Relaxed point defects in Ge2AsTe6 (C2/c)

Each is one defect in a periodic cell, named by the atoms that it adds and removes. Nearby atoms may have rearranged, and its site needn't be the most stable one. Unless it was free, the lattice is the bulk crystal's, which may come from another functional.

One interstitial Ge atom (As8Ge17Te48), relaxed in r2SCAN+rVV10 with the lattice free:
73
Lattice="3.4228 -11.5193 -6.4242 -6.9343 -0.0688 12.9213 -20.9083 22.9836 12.8054" pbc="T T T"
Te -0.038 -6.899 -3.653
Te -1.807 -4.585 -0.572
Te -1.658 -8.292 -0.505
Te -0.921 -1.039 -0.218
Te -5.311 -1.104 0.452
Te -3.396 -3.126 2.56
Te -3.769 -7.02 2.681
Ge -5.658 -4.815 2.962
Te -2.69 0.992 3.035
Te -7.78 4.76 3.3
Ge -4.908 -0.815 3.393
Ge -11.879 4.821 3.534
Te -7.179 -2.534 3.69
Te -6.937 1.155 3.675
As -3.18 -6.29 5.138
As -9.708 0.696 5.064
Te -12.088 9.041 5.912
Te -5.207 -4.767 5.978
Ge -7.32 4.876 6.019
Ge -14.401 10.577 6.09
Te -5.145 -8.536 6.185
Te -4.441 -0.929 6.24
Te -11.335 4.714 6.324
Ge -6.588 0.951 6.635
Ge -13.505 6.782 6.598
Te -9.537 6.825 6.585
Te -8.704 -1.084 6.851
Te -8.878 2.576 6.904
As -11.433 10.7 8.128
Te -13.786 14.131 9.025
Te -6.806 -3.204 9.107
Te -14.01 10.341 9.176
Ge -9.083 -4.779 9.431
Ge -16.04 12.427 9.411
Te -6.128 1.031 9.494
Te -13.067 6.81 9.457
Ge -15.19 4.721 9.831
Te -11.245 4.715 9.822
Te -18.219 10.509 9.776
Ge -8.31 -0.891 9.941
Te -10.576 -2.568 10.172
Te -10.386 1.087 10.215
Te -17.546 14.657 10.242
As -20.031 18.135 11.16
As -13.191 0.815 11.412
Te -15.656 12.65 12.345
Te -15.511 8.932 12.481
Te -14.768 4.673 12.649
Ge -10.797 4.745 12.638
Ge -17.824 10.5 12.697
Te -12.888 6.705 13.003
Te -20.034 12.531 13.016
Ge -10.118 0.752 13.148
Ge -16.941 6.61 13.122
Te -19.187 16.141 13.183
Te -19.242 19.82 13.219
Te -12.314 2.472 13.423
As -21.637 16.368 14.265
As -14.873 10.592 14.641
Te -17.432 10.32 15.633
Te -17.234 13.96 15.579
Ge -19.585 12.476 15.849
Te -16.602 6.74 15.927
Te -21.759 10.443 16.211
Te -21.018 14.795 16.437
Te -20.538 18.563 16.394
Ge -22.946 18.759 17.304
Te -19.161 12.642 18.837
Te -23.535 12.495 19.459
Te -22.768 19.748 19.732
Te -22.236 15.609 19.977
As -25.381 16.15 21.186
Te -24.329 18.307 22.977
